Relaxed structures from a DFT study of the reaction H* + H* → H2(g) (recombinative desorption) at facing atoms of two dimer rows (Si-H and Si-H) on otherwise clean Si(001)-2×1

They can include metastable forms and reference structures, such as a clean host or a free molecule. Learned potentials proposed many of the starting structures, and made any amorphous part.

A slab (H34Si112), relaxed in r2SCAN+rVV10 with the first 64 atoms held:
146
Lattice="15.3748 0 0 0 15.3748 0 0 0 22.5" pbc="T T F"
H 1.922 0.789 6
H 5.766 0.789 6
H 9.609 0.789 6
H 13.453 0.789 6
H 1.922 3.055 6
H 5.766 3.055 6
H 9.609 3.055 6
H 13.453 3.055 6
H 1.922 4.633 6
H 5.766 4.633 6
H 9.609 4.633 6
H 13.453 4.633 6
H 1.922 6.899 6
H 5.766 6.899 6
H 9.609 6.899 6
H 13.453 6.899 6
H 1.922 8.476 6
H 5.766 8.476 6
H 9.609 8.476 6
H 13.453 8.476 6
H 1.922 10.742 6
H 5.766 10.742 6
H 9.609 10.742 6
H 13.453 10.742 6
H 1.922 12.32 6
H 5.766 12.32 6
H 9.609 12.32 6
H 13.453 12.32 6
H 1.922 14.586 6
H 5.766 14.586 6
H 9.609 14.586 6
H 13.453 14.586 6
Si 1.922 1.922 6.968
Si 5.766 1.922 6.968
Si 9.609 1.922 6.968
Si 13.453 1.922 6.968
Si 1.922 5.766 6.968
Si 5.766 5.766 6.968
Si 9.609 5.766 6.968
Si 13.453 5.766 6.968
Si 1.922 9.609 6.968
Si 5.766 9.609 6.968
Si 9.609 9.609 6.968
Si 13.453 9.609 6.968
Si 1.922 13.453 6.968
Si 5.766 13.453 6.968
Si 9.609 13.453 6.968
Si 13.453 13.453 6.968
Si 0 1.922 8.327
Si 3.844 1.922 8.327
Si 7.687 1.922 8.327
Si 11.531 1.922 8.327
Si 0 5.766 8.327
Si 3.844 5.766 8.327
Si 7.687 5.766 8.327
Si 11.531 5.766 8.327
Si 0 9.609 8.327
Si 3.844 9.609 8.327
Si 7.687 9.609 8.327
Si 11.531 9.609 8.327
Si 0 13.453 8.327
Si 3.844 13.453 8.327
Si 7.687 13.453 8.327
Si 11.531 13.453 8.327
Si 3.913 0 9.68
Si 7.673 0 9.678
Si 11.589 0 9.679
Si 15.354 0 9.69
Si 3.868 3.848 9.694
Si 7.64 3.842 9.679
Si 11.537 3.841 9.682
Si 15.307 3.846 9.688
Si 3.919 7.687 9.679
Si 7.685 7.687 9.685
Si 11.584 7.687 9.679
Si 15.342 7.687 9.682
Si 3.868 11.526 9.693
Si 7.64 11.533 9.679
Si 11.537 11.533 9.682
Si 15.307 11.529 9.688
Si 1.959 0 10.936
Si 9.634 0 10.936
Si 1.948 7.687 10.914
Si 1.889 3.846 10.953
Si 9.583 3.855 10.958
Si 9.644 7.688 10.956
Si 1.889 11.529 10.952
Si 9.583 11.519 10.959
Si 5.798 0 11.137
Si 13.473 0 11.142
Si 5.757 3.842 11.135
Si 13.412 3.838 11.135
Si 5.804 7.687 11.137
Si 13.466 7.688 11.138
Si 5.757 11.533 11.135
Si 13.412 11.537 11.134
Si 1.927 1.92 12.278
Si 9.608 1.917 12.261
Si 1.922 5.794 12.269
Si 9.599 5.768 12.284
Si 1.923 9.581 12.269
Si 9.6 9.606 12.285
Si 1.927 13.454 12.277
Si 9.608 13.458 12.26
Si 5.788 1.92 12.543
Si 5.847 5.76 12.537
Si 13.393 5.759 12.536
Si 5.847 9.614 12.537
Si 13.393 9.617 12.534
Si 5.788 13.455 12.544
Si 13.425 1.92 12.551
Si 13.425 13.455 12.551
Si 3.801 5.789 13.742
Si 3.801 9.587 13.742
Si 3.763 1.802 13.802
Si 11.401 1.82 13.809
Si 0.089 2.012 13.792
Si 7.805 2.031 13.807
Si 0.05 5.639 13.77
Si 7.846 5.738 13.826
Si 11.399 5.899 13.832
Si 11.4 9.477 13.832
Si 7.846 9.635 13.827
Si 0.05 9.733 13.769
Si 7.805 13.343 13.807
Si 0.089 13.361 13.791
Si 3.761 13.575 13.802
Si 11.401 13.557 13.808
Si 0.997 -0.001 14.541
Si 8.677 0 14.541
Si 2.849 3.81 14.527
Si 10.525 3.863 14.526
Si 0.776 7.686 14.55
Si 10.525 11.513 14.526
Si 2.848 11.567 14.527
Si 3.127 7.688 14.959
Si 8.464 7.687 15.016
Si 0.622 3.839 15.228
Si 8.307 3.864 15.23
Si 0.622 11.534 15.227
Si 8.307 11.51 15.229
Si 3.226 0.001 15.268
Si 10.9 0.001 15.268
Si 10.897 7.688 15.328
H 3.478 7.688 16.405
H 7.807 7.686 16.359

A slab (H32Si112), relaxed in r2SCAN+rVV10 with the first 64 atoms held:
144
Lattice="15.3748 0 0 0 15.3748 0 0 0 22.5" pbc="T T F"
H 1.922 0.789 6
H 5.766 0.789 6
H 9.609 0.789 6
H 13.453 0.789 6
H 1.922 3.055 6
H 5.766 3.055 6
H 9.609 3.055 6
H 13.453 3.055 6
H 1.922 4.633 6
H 5.766 4.633 6
H 9.609 4.633 6
H 13.453 4.633 6
H 1.922 6.899 6
H 5.766 6.899 6
H 9.609 6.899 6
H 13.453 6.899 6
H 1.922 8.476 6
H 5.766 8.476 6
H 9.609 8.476 6
H 13.453 8.476 6
H 1.922 10.742 6
H 5.766 10.742 6
H 9.609 10.742 6
H 13.453 10.742 6
H 1.922 12.32 6
H 5.766 12.32 6
H 9.609 12.32 6
H 13.453 12.32 6
H 1.922 14.586 6
H 5.766 14.586 6
H 9.609 14.586 6
H 13.453 14.586 6
Si 1.922 1.922 6.968
Si 5.766 1.922 6.968
Si 9.609 1.922 6.968
Si 13.453 1.922 6.968
Si 1.922 5.766 6.968
Si 5.766 5.766 6.968
Si 9.609 5.766 6.968
Si 13.453 5.766 6.968
Si 1.922 9.609 6.968
Si 5.766 9.609 6.968
Si 9.609 9.609 6.968
Si 13.453 9.609 6.968
Si 1.922 13.453 6.968
Si 5.766 13.453 6.968
Si 9.609 13.453 6.968
Si 13.453 13.453 6.968
Si 0 1.922 8.327
Si 3.844 1.922 8.327
Si 7.687 1.922 8.327
Si 11.531 1.922 8.327
Si 0 5.766 8.327
Si 3.844 5.766 8.327
Si 7.687 5.766 8.327
Si 11.531 5.766 8.327
Si 0 9.609 8.327
Si 3.844 9.609 8.327
Si 7.687 9.609 8.327
Si 11.531 9.609 8.327
Si 0 13.453 8.327
Si 3.844 13.453 8.327
Si 7.687 13.453 8.327
Si 11.531 13.453 8.327
Si 3.906 0 9.681
Si 7.672 0 9.688
Si 11.595 0 9.682
Si 15.359 0 9.689
Si 3.863 3.84 9.68
Si 7.634 3.841 9.681
Si 11.552 3.841 9.681
Si 15.32 3.841 9.681
Si 3.892 7.687 9.69
Si 7.664 7.687 9.687
Si 11.581 7.687 9.689
Si 15.351 7.687 9.687
Si 3.864 11.534 9.68
Si 7.633 11.534 9.681
Si 11.552 11.534 9.681
Si 15.32 11.534 9.68
Si 1.955 0 10.945
Si 9.643 0 10.944
Si 1.9 3.84 10.941
Si 9.589 3.841 10.942
Si 1.9 11.534 10.941
Si 9.589 11.534 10.942
Si 1.936 7.687 10.957
Si 9.625 7.688 10.956
Si 5.79 0 11.141
Si 13.478 0 11.143
Si 5.742 3.835 11.131
Si 13.43 3.834 11.132
Si 5.783 7.688 11.144
Si 13.47 7.688 11.145
Si 5.742 11.54 11.131
Si 13.43 11.541 11.132
Si 1.92 1.922 12.271
Si 9.605 1.921 12.271
Si 1.888 5.759 12.27
Si 9.574 5.76 12.27
Si 1.888 9.616 12.27
Si 9.574 9.615 12.27
Si 1.92 13.453 12.27
Si 9.605 13.454 12.27
Si 5.76 1.92 12.55
Si 5.783 5.75 12.538
Si 13.471 5.75 12.54
Si 5.782 9.625 12.538
Si 13.47 9.625 12.539
Si 13.447 1.92 12.553
Si 5.76 13.455 12.55
Si 13.448 13.455 12.553
Si 3.735 1.804 13.812
Si 11.421 1.801 13.812
Si 0.1 2.022 13.804
Si 7.786 2.02 13.804
Si 0.11 5.655 13.805
Si 7.796 5.658 13.804
Si 3.746 5.777 13.762
Si 11.433 5.776 13.762
Si 3.746 9.599 13.763
Si 11.433 9.599 13.763
Si 0.11 9.719 13.805
Si 7.796 9.716 13.804
Si 0.101 13.352 13.804
Si 7.787 13.354 13.803
Si 3.734 13.573 13.812
Si 11.42 13.573 13.812
Si 0.994 0 14.531
Si 8.675 0 14.539
Si 2.803 3.798 14.55
Si 10.483 3.798 14.541
Si 2.802 11.578 14.549
Si 10.484 11.578 14.543
Si 0.7 7.687 14.81
Si 8.388 7.687 14.812
Si 3.006 7.688 14.887
Si 10.694 7.688 14.888
Si 3.214 0 15.274
Si 10.899 0 15.277
Si 0.587 3.833 15.268
Si 8.271 3.834 15.265
Si 0.587 11.541 15.268
Si 8.271 11.541 15.265

A slab (H36Si112), relaxed in r2SCAN+rVV10 with the first 64 atoms held:
148
Lattice="15.3748 0 0 0 15.3748 0 0 0 22.5" pbc="T T F"
H 1.922 0.789 6
H 5.766 0.789 6
H 9.609 0.789 6
H 13.453 0.789 6
H 1.922 3.055 6
H 5.766 3.055 6
H 9.609 3.055 6
H 13.453 3.055 6
H 1.922 4.633 6
H 5.766 4.633 6
H 9.609 4.633 6
H 13.453 4.633 6
H 1.922 6.899 6
H 5.766 6.899 6
H 9.609 6.899 6
H 13.453 6.899 6
H 1.922 8.476 6
H 5.766 8.476 6
H 9.609 8.476 6
H 13.453 8.476 6
H 1.922 10.742 6
H 5.766 10.742 6
H 9.609 10.742 6
H 13.453 10.742 6
H 1.922 12.32 6
H 5.766 12.32 6
H 9.609 12.32 6
H 13.453 12.32 6
H 1.922 14.586 6
H 5.766 14.586 6
H 9.609 14.586 6
H 13.453 14.586 6
Si 1.922 1.922 6.968
Si 5.766 1.922 6.968
Si 9.609 1.922 6.968
Si 13.453 1.922 6.968
Si 1.922 5.766 6.968
Si 5.766 5.766 6.968
Si 9.609 5.766 6.968
Si 13.453 5.766 6.968
Si 1.922 9.609 6.968
Si 5.766 9.609 6.968
Si 9.609 9.609 6.968
Si 13.453 9.609 6.968
Si 1.922 13.453 6.968
Si 5.766 13.453 6.968
Si 9.609 13.453 6.968
Si 13.453 13.453 6.968
Si 0 1.922 8.327
Si 3.844 1.922 8.327
Si 7.687 1.922 8.327
Si 11.531 1.922 8.327
Si 0 5.766 8.327
Si 3.844 5.766 8.327
Si 7.687 5.766 8.327
Si 11.531 5.766 8.327
Si 0 9.609 8.327
Si 3.844 9.609 8.327
Si 7.687 9.609 8.327
Si 11.531 9.609 8.327
Si 0 13.453 8.327
Si 3.844 13.453 8.327
Si 7.687 13.453 8.327
Si 11.531 13.453 8.327
Si 3.907 0 9.681
Si 7.672 0 9.689
Si 11.595 0 9.682
Si 15.359 0 9.688
Si 3.862 3.842 9.687
Si 7.634 3.843 9.686
Si 11.55 3.842 9.687
Si 15.322 3.843 9.685
Si 3.9 7.687 9.677
Si 7.659 7.687 9.678
Si 11.588 7.687 9.678
Si 15.347 7.687 9.677
Si 3.862 11.532 9.686
Si 7.633 11.532 9.686
Si 11.55 11.532 9.687
Si 15.321 11.532 9.685
Si 1.956 0 10.943
Si 9.643 0 10.944
Si 1.941 7.687 10.924
Si 9.628 7.688 10.925
Si 1.9 3.847 10.955
Si 9.587 3.848 10.956
Si 1.9 11.527 10.955
Si 9.587 11.527 10.955
Si 5.79 0 11.144
Si 13.479 0 11.145
Si 5.742 3.839 11.137
Si 13.431 3.839 11.136
Si 5.781 7.688 11.135
Si 13.47 7.688 11.136
Si 5.742 11.536 11.137
Si 13.43 11.536 11.136
Si 1.92 1.918 12.277
Si 9.607 1.92 12.278
Si 1.887 5.779 12.258
Si 9.575 5.78 12.258
Si 1.887 9.595 12.258
Si 9.575 9.596 12.259
Si 1.92 13.456 12.277
Si 9.607 13.455 12.277
Si 5.78 5.761 12.537
Si 13.469 5.76 12.537
Si 5.779 9.614 12.537
Si 13.469 9.615 12.537
Si 5.757 1.92 12.554
Si 13.447 1.921 12.554
Si 5.757 13.455 12.555
Si 13.447 13.454 12.555
Si 3.733 1.803 13.82
Si 11.422 1.806 13.819
Si 0.1 2.02 13.809
Si 7.784 2.019 13.808
Si 0.118 5.711 13.796
Si 7.804 5.714 13.794
Si 3.734 5.805 13.752
Si 11.423 5.806 13.751
Si 3.733 9.57 13.752
Si 11.423 9.57 13.751
Si 0.118 9.663 13.796
Si 7.804 9.661 13.795
Si 0.1 13.354 13.809
Si 7.785 13.356 13.807
Si 3.732 13.573 13.821
Si 11.421 13.569 13.819
Si 2.804 3.814 14.533
Si 10.493 3.815 14.535
Si 2.803 11.562 14.534
Si 10.492 11.56 14.536
Si 0.989 0 14.554
Si 8.674 0 14.553
Si 0.649 7.687 14.976
Si 3.051 7.688 15.003
Si 8.337 7.687 14.976
Si 10.739 7.688 15.002
Si 0.592 3.861 15.23
Si 8.28 3.862 15.223
Si 0.592 11.514 15.231
Si 8.279 11.513 15.223
Si 3.215 0.001 15.287
Si 10.9 0 15.278
H 0.143 7.687 16.381
H 3.622 7.688 16.38
H 7.832 7.687 16.381
H 11.31 7.688 16.379

A slab (H34Si112), relaxed in r2SCAN+rVV10 with the first 64 atoms held:
146
Lattice="15.3748 0 0 0 15.3748 0 0 0 22.5" pbc="T T F"
H 1.922 0.789 6
H 5.766 0.789 6
H 9.609 0.789 6
H 13.453 0.789 6
H 1.922 3.055 6
H 5.766 3.055 6
H 9.609 3.055 6
H 13.453 3.055 6
H 1.922 4.633 6
H 5.766 4.633 6
H 9.609 4.633 6
H 13.453 4.633 6
H 1.922 6.899 6
H 5.766 6.899 6
H 9.609 6.899 6
H 13.453 6.899 6
H 1.922 8.476 6
H 5.766 8.476 6
H 9.609 8.476 6
H 13.453 8.476 6
H 1.922 10.742 6
H 5.766 10.742 6
H 9.609 10.742 6
H 13.453 10.742 6
H 1.922 12.32 6
H 5.766 12.32 6
H 9.609 12.32 6
H 13.453 12.32 6
H 1.922 14.586 6
H 5.766 14.586 6
H 9.609 14.586 6
H 13.453 14.586 6
Si 1.922 1.922 6.968
Si 5.766 1.922 6.968
Si 9.609 1.922 6.968
Si 13.453 1.922 6.968
Si 1.922 5.766 6.968
Si 5.766 5.766 6.968
Si 9.609 5.766 6.968
Si 13.453 5.766 6.968
Si 1.922 9.609 6.968
Si 5.766 9.609 6.968
Si 9.609 9.609 6.968
Si 13.453 9.609 6.968
Si 1.922 13.453 6.968
Si 5.766 13.453 6.968
Si 9.609 13.453 6.968
Si 13.453 13.453 6.968
Si 0 1.922 8.327
Si 3.844 1.922 8.327
Si 7.687 1.922 8.327
Si 11.531 1.922 8.327
Si 0 5.766 8.327
Si 3.844 5.766 8.327
Si 7.687 5.766 8.327
Si 11.531 5.766 8.327
Si 0 9.609 8.327
Si 3.844 9.609 8.327
Si 7.687 9.609 8.327
Si 11.531 9.609 8.327
Si 0 13.453 8.327
Si 3.844 13.453 8.327
Si 7.687 13.453 8.327
Si 11.531 13.453 8.327
Si 3.907 0 9.68
Si 7.67 0 9.686
Si 11.594 0 9.681
Si 15.359 0 9.687
Si 3.861 3.842 9.685
Si 7.634 3.843 9.684
Si 11.548 3.842 9.687
Si 15.324 3.843 9.686
Si 3.897 7.687 9.681
Si 7.663 7.687 9.681
Si 11.586 7.687 9.678
Si 15.349 7.687 9.679
Si 3.861 11.533 9.685
Si 7.633 11.532 9.683
Si 11.548 11.532 9.686
Si 15.324 11.532 9.686
Si 1.956 0 10.941
Si 9.64 0 10.94
Si 1.938 7.688 10.936
Si 9.631 7.687 10.935
Si 1.902 3.846 10.958
Si 9.586 3.847 10.956
Si 1.902 11.529 10.959
Si 9.585 11.528 10.955
Si 5.791 0 11.143
Si 13.478 0 11.143
Si 5.742 3.837 11.132
Si 13.43 3.835 11.134
Si 5.782 7.688 11.137
Si 13.47 7.688 11.134
Si 5.742 11.538 11.132
Si 13.43 11.54 11.134
Si 1.923 1.916 12.276
Si 9.605 1.917 12.274
Si 1.892 5.778 12.269
Si 9.572 5.777 12.269
Si 1.892 9.597 12.269
Si 9.571 9.598 12.268
Si 1.922 13.459 12.276
Si 9.605 13.458 12.273
Si 5.781 5.755 12.533
Si 13.469 5.758 12.53
Si 5.781 9.62 12.533
Si 13.469 9.617 12.53
Si 5.758 1.921 12.552
Si 13.446 1.919 12.554
Si 5.759 13.454 12.552
Si 13.445 13.456 12.554
Si 3.736 1.8 13.818
Si 11.418 1.803 13.814
Si 0.1 2.015 13.805
Si 7.785 2.021 13.805
Si 0.108 5.695 13.796
Si 7.797 5.705 13.798
Si 3.742 5.799 13.756
Si 11.435 5.798 13.759
Si 3.743 9.576 13.756
Si 11.434 9.578 13.758
Si 0.107 9.68 13.797
Si 7.797 9.669 13.799
Si 0.1 13.36 13.804
Si 7.786 13.352 13.805
Si 3.735 13.574 13.818
Si 11.417 13.573 13.814
Si 0.995 0 14.548
Si 8.67 0 14.55
Si 2.81 3.809 14.531
Si 10.493 3.813 14.536
Si 2.809 11.566 14.531
Si 10.492 11.562 14.537
Si 0.67 7.687 14.897
Si 10.714 7.688 14.94
Si 3.054 7.688 14.996
Si 8.316 7.687 14.971
Si 0.598 3.849 15.227
Si 8.278 3.858 15.231
Si 0.597 11.525 15.228
Si 8.278 11.516 15.232
Si 3.22 0 15.287
Si 10.896 0 15.279
H 3.61 7.688 16.379
H 7.826 7.687 16.381
